Relaxed point defects in CuBSe2 (P21/c)

Each is one defect in a periodic cell, named by the atoms that it adds and removes. Nearby atoms may have rearranged, and its site needn't be the most stable one. Unless it was free, the lattice is the bulk crystal's, which may come from another functional.

One interstitial H atom (B16Cu16HSe32, charge +1), relaxed in r2SCAN:
65
Lattice="-6.5672 -5.9781 5.929 6.5672 -5.9781 -5.929 7.8125 -5.9781 8.3635" pbc="T T T"
Se 5.803 -5.291 -4.087
Cu 4.807 -8.626 -2.224
Se 2.382 -9.501 -1.369
Se 2.397 -3.552 -1.409
Se 4.491 -6.546 -0.935
B 7.89 -8.694 -0.64
Se 6.126 -9.651 -0.504
B 6.168 -5.717 -0.442
Se 9.581 -9.529 -0.194
Cu 2.099 -5.63 -0.105
Cu 5.063 -12.309 1.332
Cu 5.056 -6.333 1.355
B 0.995 -12.235 1.745
Se 1.048 -8.272 1.748
B 0.99 -6.255 1.718
B -0.704 -9.246 1.849
Se -0.773 -5.296 1.831
Se 1.051 -2.303 1.756
B -0.71 -3.274 1.872
Se 2.689 -11.426 2.222
Se 2.684 -5.436 2.187
Cu 12.294 -12.314 2.558
Se 4.796 -8.4 2.727
B 8.194 -12.261 2.932
Se 6.42 -11.308 3.033
B 6.492 -9.305 3.033
Se 8.234 -8.29 2.985
Se 6.418 -5.286 3.023
Se 9.879 -11.407 3.358
Cu 2.464 -9.257 3.392
Cu 2.375 -3.338 3.457
Cu -1.879 -8.623 3.664
Cu 9.581 -9.334 4.686
Cu 5.88 -8.387 4.845
Cu 5.404 -14.617 4.898
Se -2.088 -6.517 4.969
B 1.186 -8.663 5.278
Se 1.357 -6.677 5.305
Se 1.38 -12.649 5.389
Se -0.513 -9.669 5.361
B -0.405 -5.696 5.448
Se 2.829 -9.66 5.712
Cu -4.425 -5.635 5.851
H 3.67 -8.487 6.083
Se 5.116 -12.495 6.173
Se 5.147 -6.495 6.172
B 8.508 -14.657 6.529
Se 8.559 -12.632 6.544
Se 6.753 -15.627 6.618
B 8.513 -8.681 6.581
B 6.805 -11.663 6.688
Se 6.746 -9.64 6.696
B 6.84 -5.683 6.706
Cu 2.656 -5.606 7.016
Cu 2.875 -11.918 7.158
Cu 5.725 -12.316 8.476
Se -1.767 -8.433 8.542
B 1.602 -12.235 8.902
Se 1.696 -8.299 8.901
B -0.073 -9.25 8.993
Se 3.296 -11.475 9.45
Se 5.422 -14.421 9.718
Se 5.41 -8.417 9.796
Cu 3.031 -9.322 10.63
Se 2.024 -12.642 12.545

One interstitial H atom (B16Cu16HSe32, charge -1), loosely relaxed in r2SCAN:
65
Lattice="-6.5672 -5.9781 5.929 6.5672 -5.9781 -5.929 7.8125 -5.9781 8.3635" pbc="T T T"
Se 5.821 -5.286 -4.127
Cu 4.742 -8.647 -2.256
Se 2.379 -9.525 -1.405
Se 2.405 -3.521 -1.416
Se 4.498 -6.505 -0.936
B 7.855 -8.637 -0.66
Se 6.126 -9.606 -0.604
B 6.179 -5.651 -0.496
Se 9.546 -9.466 -0.169
Cu 2.145 -5.616 -0.13
H 5.967 -11.708 0.882
Cu 9.097 -11.524 1.102
Cu 5.146 -6.328 1.349
B 1.015 -12.206 1.696
Se 1.103 -8.264 1.741
B 1.046 -6.239 1.683
Se 1.073 -2.275 1.74
B -0.654 -9.248 1.845
Se -0.71 -5.277 1.799
B -0.681 -3.248 1.865
Se 2.688 -11.387 2.231
Se 2.731 -5.425 2.176
Cu 12.256 -12.278 2.533
Se 4.86 -8.422 2.649
B 8.2 -12.166 3.019
Se 8.281 -8.251 3
Se 6.46 -5.264 3.048
B 6.546 -9.247 3.183
Se 9.944 -11.346 3.321
Se 6.483 -11.232 3.296
Cu 2.49 -9.208 3.477
Cu 2.378 -3.339 3.461
Cu -1.708 -8.554 3.62
Cu 9.645 -9.283 4.672
Se -2.151 -6.43 4.658
Cu 5.421 -14.571 4.924
Cu 5.401 -8.573 4.968
Se 1.378 -12.588 5.329
B 1.323 -8.635 5.306
Se 1.341 -6.635 5.253
Se -0.442 -9.606 5.376
B -0.497 -5.737 5.611
Se 3.006 -9.47 5.785
Cu -4.303 -5.833 5.835
Se 5.125 -12.489 6.235
Se 5.134 -6.458 6.161
B 8.525 -14.638 6.507
Se 8.585 -12.617 6.545
B 8.521 -8.679 6.506
Se 6.779 -15.629 6.601
B 6.819 -11.65 6.678
Se 6.76 -9.628 6.661
B 6.839 -5.696 6.656
Cu -2.106 -6.647 7.048
Cu 2.708 -11.565 7.051
Cu 5.765 -12.309 8.505
Se -1.776 -8.45 8.563
B 1.652 -12.21 8.892
Se 1.684 -8.219 8.933
B -0.057 -9.213 9.024
Se 3.347 -11.388 9.335
Se 5.475 -14.418 9.698
Se 5.439 -8.416 9.748
Cu 3.011 -9.307 10.608
Se 2.037 -12.639 12.494

One interstitial H atom (B16Cu16HSe32, atomic moments summing to 0.8 μB), loosely relaxed in r2SCAN:
65
Lattice="-6.5672 -5.9781 5.929 6.5672 -5.9781 -5.929 7.8125 -5.9781 8.3635" pbc="T T T"
Se 5.83 -5.287 -4.119
Cu 4.758 -8.628 -2.248
Se 2.381 -9.489 -1.404
Se 2.413 -3.527 -1.421
Se 4.499 -6.504 -0.947
Se 6.107 -9.61 -0.56
B 7.85 -8.65 -0.635
B 6.184 -5.658 -0.495
Se 9.545 -9.472 -0.171
Cu 2.142 -5.62 -0.128
H 6.027 -11.747 0.884
Cu 9.128 -11.542 1.096
Cu 5.135 -6.317 1.338
B 1.008 -12.228 1.687
Se 1.104 -8.266 1.75
B 1.042 -6.24 1.691
Se 1.082 -2.289 1.722
B -0.653 -9.245 1.848
Se -0.724 -5.28 1.814
B -0.681 -3.248 1.857
Se 2.691 -11.38 2.166
Se 2.725 -5.417 2.172
Cu 12.242 -12.3 2.553
Se 4.844 -8.393 2.67
B 8.182 -12.175 2.994
Se 8.274 -8.245 2.999
Se 6.451 -5.262 3.046
Se 6.449 -11.221 3.246
B 6.536 -9.231 3.172
Se 9.916 -11.36 3.332
Cu 2.518 -9.211 3.468
Cu 2.376 -3.341 3.465
Cu -1.742 -8.587 3.635
Cu 9.65 -9.286 4.664
Se -2.128 -6.432 4.679
Cu 5.423 -14.565 4.943
Cu 5.412 -8.583 4.972
Se 1.364 -6.649 5.247
Se 1.379 -12.602 5.323
B 1.328 -8.654 5.306
Se -0.441 -9.611 5.388
B -0.466 -5.739 5.583
Se 3.01 -9.495 5.774
Cu -4.326 -5.708 5.782
Se 5.122 -12.484 6.231
Se 5.123 -6.477 6.185
B 8.512 -14.633 6.508
Se 8.578 -12.611 6.545
B 8.527 -8.681 6.509
Se 6.771 -15.631 6.611
B 6.814 -11.652 6.678
Se 6.764 -9.628 6.67
B 6.831 -5.697 6.651
Cu 2.719 -11.591 7.043
Cu -2.013 -6.58 7.091
Cu 5.744 -12.316 8.508
Se -1.778 -8.438 8.592
B 1.648 -12.203 8.883
Se 1.681 -8.224 8.918
B -0.056 -9.216 9.022
Se 3.342 -11.382 9.33
Se 5.468 -14.423 9.708
Se 5.434 -8.417 9.764
Cu 2.998 -9.307 10.607
Se 2.027 -12.638 12.485
